Relaxed structures: Ir(001) on YAlO3(001) (orthorhombic perovskite structure)

The metal film is strained to fit the substrate, and the learned potential PET-MAD placed it. DFT then relaxed the substrate's upper half and the film's two nearest planes, with the rest of the film rigid.

The interface (24 Al, 64 Ir, 72 O and 24 Y atoms), relaxed in r2SCAN+rVV10:
184
Lattice="5.3105 0 0 0 22.0863 0 0 0 28.1883" pbc="T T F"
O 4.372 0.128 5.5
O 4.373 3.552 5.5
O 4.372 7.49 5.5
O 4.373 10.914 5.5
O 4.372 14.852 5.5
O 4.373 18.276 5.5
O 2.663 5.521 6.019
O 2.663 12.883 6.019
O 2.663 20.245 6.019
Y 0.112 1.84 6.329
Y 5.104 5.521 6.279
Y 0.112 9.202 6.329
Y 5.104 12.883 6.279
Y 0.112 16.564 6.329
Y 5.104 20.245 6.279
O 2.458 1.84 6.543
Al 2.821 3.731 6.464
Al 2.821 7.311 6.464
O 2.458 9.202 6.543
Al 2.821 11.093 6.464
Al 2.821 14.673 6.464
O 2.458 16.564 6.543
Al 2.821 18.455 6.464
Al 2.821 22.035 6.464
O 1.14 3.955 7.418
O 1.14 7.088 7.418
O 1.14 11.317 7.418
O 1.14 14.45 7.418
O 1.14 18.679 7.418
O 1.14 21.812 7.418
O 3.744 3.965 8.01
O 3.743 7.078 8.011
O 3.744 11.327 8.01
O 3.743 14.44 8.011
O 3.744 18.689 8.01
O 3.743 21.802 8.011
O 5.176 1.84 8.546
O 5.176 9.202 8.546
O 5.176 16.564 8.546
Y 2.369 5.521 8.914
Y 2.369 12.883 8.914
Y 2.369 20.245 8.914
Al 0.015 -0.001 8.976
Y 2.899 1.84 9.026
Al 0.015 3.682 8.976
Al 0.015 7.361 8.976
Y 2.899 9.202 9.026
Al 0.015 11.044 8.976
Al 0.015 14.723 8.976
Y 2.899 16.564 9.026
Al 0.015 18.406 8.976
O 0.138 5.521 9.398
O 0.138 12.883 9.398
O 0.138 20.246 9.398
O 1.557 0.323 10.051
O 1.557 3.358 10.051
O 1.557 7.685 10.051
O 1.557 10.72 10.051
O 1.557 15.047 10.051
O 1.557 18.082 10.051
O 4.202 0.35 10.504
O 4.229 3.377 10.537
O 4.212 7.689 10.536
O 4.212 10.715 10.536
O 4.229 15.027 10.537
O 4.202 18.054 10.504
O 2.79 5.515 11.173
O 2.79 12.889 11.173
O 2.81 20.245 11.16
Y 0.264 1.819 11.519
Y 0.256 9.202 11.534
Y 0.264 16.584 11.519
Al 2.652 0.002 11.572
Al 2.664 3.673 11.59
Y 5.041 5.497 11.6
Al 2.651 7.364 11.6
Al 2.651 11.039 11.6
Y 5.042 12.906 11.6
Al 2.664 14.731 11.59
Al 2.652 18.402 11.573
Y 5.055 20.245 11.636
O 2.527 1.872 11.994
O 2.506 9.202 12.048
O 2.527 16.531 11.995
O 1.039 18.614 12.467
O 1.039 21.875 12.466
O 1.065 6.985 12.609
O 1.066 11.418 12.609
O 1.12 4.042 12.685
O 1.12 14.362 12.685
O 3.744 18.581 13.125
O 3.744 21.907 13.124
O 3.778 3.922 13.178
O 3.768 7.053 13.151
O 3.768 11.35 13.15
O 3.778 14.48 13.179
O 5.24 1.833 13.845
O 5.16 9.201 13.771
O 5.241 16.569 13.846
Al 0.14 18.458 14.027
Al 0.141 22.031 14.026
Al 0.031 7.342 14.141
Al 0.03 11.06 14.141
Y 2.925 1.789 14.219
Al 0.069 3.666 14.168
Y 2.47 5.509 14.178
Y 2.469 12.892 14.175
Al 0.068 14.737 14.17
Y 2.925 16.612 14.22
O 5.239 20.244 14.241
Y 2.949 9.2 14.312
Y 2.917 20.244 14.478
O 5.205 5.47 14.71
O 5.206 12.931 14.709
O 1.703 0.028 14.937
O 1.65 7.529 14.939
O 1.651 10.872 14.939
O 1.703 18.373 14.937
O 1.624 3.525 15.215
O 1.625 14.873 15.218
Ir 4.406 5.086 16.783
Ir 4.406 13.309 16.781
Ir 4.367 2.295 16.939
Ir 1.715 7.794 16.931
Ir 4.376 7.836 16.931
Ir 1.715 10.607 16.931
Ir 4.376 10.562 16.931
Ir 4.367 16.103 16.939
Ir 1.701 18.809 16.921
Ir 4.361 18.832 16.942
Ir 1.701 21.677 16.921
Ir 4.361 21.654 16.942
Ir 1.707 2.288 16.965
Ir 1.756 5.066 16.985
Ir 1.757 13.337 16.983
Ir 1.707 16.117 16.968
Ir 0.388 20.243 18.744
Ir 0.393 0.946 18.808
Ir 3.043 0.932 18.789
Ir 0.392 3.69 18.819
Ir 3.098 3.712 18.768
Ir 0.408 6.43 18.797
Ir 3.065 6.424 18.769
Ir 0.389 9.2 18.767
Ir 3.037 9.2 18.777
Ir 0.409 11.971 18.796
Ir 3.065 11.979 18.767
Ir 0.392 14.71 18.819
Ir 3.097 14.69 18.769
Ir 0.393 17.455 18.808
Ir 3.043 17.469 18.789
Ir 3.028 20.243 18.757
Ir 1.727 2.298 20.719
Ir 4.382 2.298 20.719
Ir 1.727 5.059 20.719
Ir 4.382 5.059 20.719
Ir 1.727 7.82 20.719
Ir 4.382 7.82 20.719
Ir 1.727 10.581 20.719
Ir 4.382 10.581 20.719
Ir 1.727 13.341 20.719
Ir 4.382 13.341 20.719
Ir 1.727 16.102 20.719
Ir 4.382 16.102 20.719
Ir 1.727 18.863 20.719
Ir 4.382 18.863 20.719
Ir 1.727 21.624 20.719
Ir 4.382 21.624 20.719
Ir 0.399 0.918 22.636
Ir 3.054 0.918 22.636
Ir 0.399 3.679 22.636
Ir 3.054 3.679 22.636
Ir 0.399 6.439 22.636
Ir 3.054 6.439 22.636
Ir 0.399 9.2 22.636
Ir 3.054 9.2 22.636
Ir 0.399 11.961 22.636
Ir 3.054 11.961 22.636
Ir 0.399 14.722 22.636
Ir 3.054 14.722 22.636
Ir 0.399 17.482 22.636
Ir 3.054 17.482 22.636
Ir 0.399 20.243 22.636
Ir 3.054 20.243 22.636

The substrate's slab alone (24 Al, 72 O and 24 Y atoms), relaxed in r2SCAN+rVV10:
120
Lattice="5.3105 0 0 0 22.0863 0 0 0 28.1883" pbc="T T F"
O 4.372 0.128 5.5
O 4.373 3.552 5.5
O 4.372 7.49 5.5
O 4.373 10.914 5.5
O 4.372 14.852 5.5
O 4.373 18.276 5.5
O 2.663 5.521 6.019
O 2.663 12.883 6.019
O 2.663 20.245 6.019
Y 0.112 1.84 6.329
Y 5.104 5.521 6.279
Y 0.112 9.202 6.329
Y 5.104 12.883 6.279
Y 0.112 16.564 6.329
Y 5.104 20.245 6.279
O 2.458 1.84 6.543
Al 2.821 3.731 6.464
Al 2.821 7.311 6.464
O 2.458 9.202 6.543
Al 2.821 11.093 6.464
Al 2.821 14.673 6.464
O 2.458 16.564 6.543
Al 2.821 18.455 6.464
Al 2.821 22.035 6.464
O 1.14 3.955 7.418
O 1.14 7.088 7.418
O 1.14 11.317 7.418
O 1.14 14.45 7.418
O 1.14 18.679 7.418
O 1.14 21.812 7.418
O 3.744 3.965 8.01
O 3.743 7.078 8.011
O 3.744 11.327 8.01
O 3.743 14.44 8.011
O 3.744 18.689 8.01
O 3.743 21.802 8.011
O 5.176 1.84 8.546
O 5.176 9.202 8.546
O 5.176 16.564 8.546
Y 2.369 5.521 8.914
Y 2.369 12.883 8.914
Y 2.369 20.245 8.914
Al 0.015 -0.001 8.976
Y 2.899 1.84 9.026
Al 0.015 3.682 8.976
Al 0.015 7.361 8.976
Y 2.899 9.202 9.026
Al 0.015 11.044 8.976
Al 0.015 14.723 8.976
Y 2.899 16.564 9.026
Al 0.015 18.406 8.976
O 0.138 5.521 9.398
O 0.138 12.883 9.398
O 0.138 20.246 9.398
O 1.557 0.323 10.051
O 1.557 3.358 10.051
O 1.557 7.685 10.051
O 1.557 10.72 10.051
O 1.557 15.047 10.051
O 1.557 18.082 10.051
O 4.212 0.34 10.515
O 4.216 3.333 10.525
O 4.214 7.704 10.523
O 4.214 10.701 10.523
O 4.215 15.072 10.526
O 4.212 18.064 10.515
O 2.801 20.245 11.13
O 2.804 5.515 11.157
O 2.804 12.89 11.156
Y 0.246 9.202 11.543
Y 0.238 1.821 11.554
Al 2.671 3.669 11.581
Y 5.032 5.509 11.643
Al 2.675 7.36 11.584
Al 2.674 11.045 11.583
Y 5.031 12.895 11.642
Al 2.671 14.735 11.58
Y 0.238 16.583 11.554
Al 2.665 18.423 11.588
Y 5.034 20.245 11.605
Al 2.665 22.069 11.588
O 2.509 1.828 12.023
O 2.514 9.203 12.026
O 2.509 16.576 12.023
O 1.096 7.062 12.547
O 1.095 11.343 12.546
O 1.078 18.709 12.55
O 1.078 21.782 12.55
O 1.099 3.964 12.556
O 1.098 14.441 12.555
O 3.808 3.927 13.146
O 3.804 7.08 13.142
O 3.803 11.326 13.141
O 3.807 14.477 13.148
O 3.816 18.679 13.114
O 3.816 21.811 13.114
O 5.136 1.813 14.047
O 5.122 9.204 14.009
O 5.136 16.591 14.047
Al 0.181 3.719 14.105
Al 0.175 7.304 14.092
Al 0.173 11.105 14.093
Al 0.18 14.685 14.105
Al 0.214 18.501 14.116
Al 0.214 21.99 14.116
Y 2.789 1.824 14.225
Y 2.773 9.203 14.236
Y 2.789 16.579 14.224
Y 2.463 5.51 14.275
Y 2.46 12.894 14.274
Y 2.768 20.245 14.449
O 0.01 5.508 14.546
O 0.011 12.893 14.545
O 5.093 20.245 14.697
O 1.765 0.061 15.059
O 1.736 3.539 15.062
O 1.724 7.483 15.055
O 1.725 10.922 15.054
O 1.734 14.863 15.062
O 1.766 18.343 15.059

The substrate's slab alone (24 Al, 72 O and 24 Y atoms), relaxed in r2SCAN+rVV10:
120
Lattice="5.3105 0 0 0 22.0863 0 0 0 28.1883" pbc="T T F"
O 4.372 0.128 5.5
O 4.373 3.552 5.5
O 4.372 7.49 5.5
O 4.373 10.914 5.5
O 4.372 14.852 5.5
O 4.373 18.276 5.5
O 2.663 5.521 6.019
O 2.663 12.883 6.019
O 2.663 20.245 6.019
Y 0.112 1.84 6.329
Y 5.104 5.521 6.279
Y 0.112 9.202 6.329
Y 5.104 12.883 6.279
Y 0.112 16.564 6.329
Y 5.104 20.245 6.279
O 2.458 1.84 6.543
Al 2.821 3.731 6.464
Al 2.821 7.311 6.464
O 2.458 9.202 6.543
Al 2.821 11.093 6.464
Al 2.821 14.673 6.464
O 2.458 16.564 6.543
Al 2.821 18.455 6.464
Al 2.821 22.035 6.464
O 1.14 3.955 7.418
O 1.14 7.088 7.418
O 1.14 11.317 7.418
O 1.14 14.45 7.418
O 1.14 18.679 7.418
O 1.14 21.812 7.418
O 3.744 3.965 8.01
O 3.743 7.078 8.011
O 3.744 11.327 8.01
O 3.743 14.44 8.011
O 3.744 18.689 8.01
O 3.743 21.802 8.011
O 5.176 1.84 8.546
O 5.176 9.202 8.546
O 5.176 16.564 8.546
Y 2.369 5.521 8.914
Y 2.369 12.883 8.914
Y 2.369 20.245 8.914
Al 0.015 -0.001 8.976
Y 2.899 1.84 9.026
Al 0.015 3.682 8.976
Al 0.015 7.361 8.976
Y 2.899 9.202 9.026
Al 0.015 11.044 8.976
Al 0.015 14.723 8.976
Y 2.899 16.564 9.026
Al 0.015 18.406 8.976
O 0.138 5.521 9.398
O 0.138 12.883 9.398
O 0.138 20.246 9.398
O 1.557 0.323 10.051
O 1.557 3.358 10.051
O 1.557 7.685 10.051
O 1.557 10.72 10.051
O 1.557 15.047 10.051
O 1.557 18.082 10.051
O 4.215 0.342 10.522
O 4.215 3.339 10.522
O 4.215 7.704 10.522
O 4.215 10.701 10.522
O 4.215 15.066 10.522
O 4.215 18.063 10.522
O 2.8 5.522 11.151
O 2.8 12.884 11.151
O 2.8 20.246 11.151
Y 0.245 1.84 11.54
Y 0.245 9.203 11.54
Y 0.245 16.565 11.54
Al 2.671 0.001 11.582
Al 2.671 3.68 11.582
Y 5.026 5.522 11.642
Al 2.671 7.363 11.582
Al 2.671 11.042 11.582
Y 5.026 12.884 11.642
Al 2.671 14.725 11.582
Al 2.671 18.404 11.582
Y 5.026 20.246 11.642
O 2.513 1.841 12.019
O 2.513 9.203 12.019
O 2.513 16.565 12.019
O 1.092 3.972 12.549
O 1.092 7.072 12.549
O 1.092 11.334 12.549
O 1.092 14.434 12.549
O 1.092 18.696 12.549
O 1.092 21.796 12.549
O 3.798 3.957 13.14
O 3.798 7.087 13.14
O 3.798 11.319 13.14
O 3.798 14.449 13.14
O 3.798 18.681 13.14
O 3.798 21.811 13.14
O 5.115 1.841 14.016
O 5.115 9.203 14.016
O 5.115 16.565 14.016
Al 0.168 3.734 14.096
Al 0.168 7.309 14.096
Al 0.168 11.096 14.096
Al 0.168 14.671 14.096
Al 0.168 18.458 14.096
Al 0.168 22.034 14.096
Y 2.77 1.841 14.232
Y 2.77 9.203 14.232
Y 2.77 16.565 14.232
Y 2.453 5.522 14.279
Y 2.453 12.884 14.279
Y 2.453 20.246 14.279
O 0.006 5.522 14.544
O 0.006 12.884 14.544
O 0.006 20.246 14.544
O 1.72 0.128 15.058
O 1.72 3.554 15.058
O 1.72 7.49 15.058
O 1.72 10.916 15.058
O 1.72 14.852 15.058
O 1.72 18.278 15.058

The strained film alone (64 Ir atoms), relaxed in r2SCAN+rVV10:
64
Lattice="5.3105 0 0 0 22.0863 0 0 0 28.1883" pbc="T T F"
Ir 0.6 2.296 17.103
Ir 3.256 2.296 17.103
Ir 0.6 5.057 17.103
Ir 3.256 5.057 17.103
Ir 0.6 7.817 17.103
Ir 3.256 7.817 17.103
Ir 0.6 10.578 17.103
Ir 3.256 10.578 17.103
Ir 0.6 13.339 17.103
Ir 3.256 13.339 17.103
Ir 0.6 16.1 17.103
Ir 3.256 16.1 17.103
Ir 0.6 18.86 17.103
Ir 3.256 18.86 17.103
Ir 0.6 21.621 17.103
Ir 3.256 21.621 17.103
Ir 1.929 0.915 18.934
Ir 4.584 0.915 18.934
Ir 1.929 3.676 18.934
Ir 4.584 3.676 18.934
Ir 1.929 6.437 18.934
Ir 4.584 6.437 18.934
Ir 1.929 9.197 18.934
Ir 4.584 9.197 18.934
Ir 1.929 11.958 18.934
Ir 4.584 11.958 18.934
Ir 1.929 14.719 18.934
Ir 4.584 14.719 18.934
Ir 1.929 17.48 18.934
Ir 4.584 17.48 18.934
Ir 1.929 20.241 18.934
Ir 4.584 20.241 18.934
Ir 0.601 2.296 20.868
Ir 3.256 2.296 20.868
Ir 0.601 5.057 20.868
Ir 3.256 5.057 20.868
Ir 0.601 7.818 20.868
Ir 3.256 7.818 20.868
Ir 0.601 10.579 20.868
Ir 3.256 10.579 20.868
Ir 0.601 13.339 20.868
Ir 3.256 13.339 20.868
Ir 0.601 16.1 20.868
Ir 3.256 16.1 20.868
Ir 0.601 18.861 20.868
Ir 3.256 18.861 20.868
Ir 0.601 21.622 20.868
Ir 3.256 21.622 20.868
Ir 1.929 0.916 22.786
Ir 4.584 0.916 22.786
Ir 1.929 3.677 22.786
Ir 4.584 3.677 22.786
Ir 1.929 6.437 22.786
Ir 4.584 6.437 22.786
Ir 1.929 9.198 22.786
Ir 4.584 9.198 22.786
Ir 1.929 11.959 22.786
Ir 4.584 11.959 22.786
Ir 1.929 14.72 22.786
Ir 4.584 14.72 22.786
Ir 1.929 17.48 22.786
Ir 4.584 17.48 22.786
Ir 1.929 20.241 22.786
Ir 4.584 20.241 22.786
